Relaxed crystal structures

YTc2 (P63/mmc), relaxed in r2SCAN:
{"group": "P6_3/mmc", "cell": {"a": 5.36, "c": 8.844}, "sites": [["Y", "4f", "1/3", "2/3", 0.0626], ["Tc", "2a", 0, 0, 0], ["Tc", "6h", 0.829, 0.658, 0.25]]}

Tc2CoBe3 (P63/mmc), relaxed in r2SCAN:
{"group": "P6_3/mmc", "cell": {"a": 4.442, "c": 7.021}, "sites": [["Tc", "4f", "1/3", "2/3", 0.0707], ["Co", "2a", 0, 0, 0], ["Be", "6h", 0.8311, 0.6622, 0.25]]}

Tc2FeBe3 (P63/mmc), no spin, relaxed in r2SCAN:
{"group": "P6_3/mmc", "cell": {"a": 4.453, "c": 7.021}, "sites": [["Tc", "4f", "1/3", "2/3", 0.0726], ["Fe", "2a", 0, 0, 0], ["Be", "6h", 0.8314, 0.6628, 0.25]]}

Tc2NiBe3 (P63/mmc), relaxed in r2SCAN:
{"group": "P6_3/mmc", "cell": {"a": 4.457, "c": 7.013}, "sites": [["Tc", "4f", "1/3", "2/3", 0.0669], ["Ni", "2a", 0, 0, 0], ["Be", "6h", 0.829, 0.658, 0.25]]}
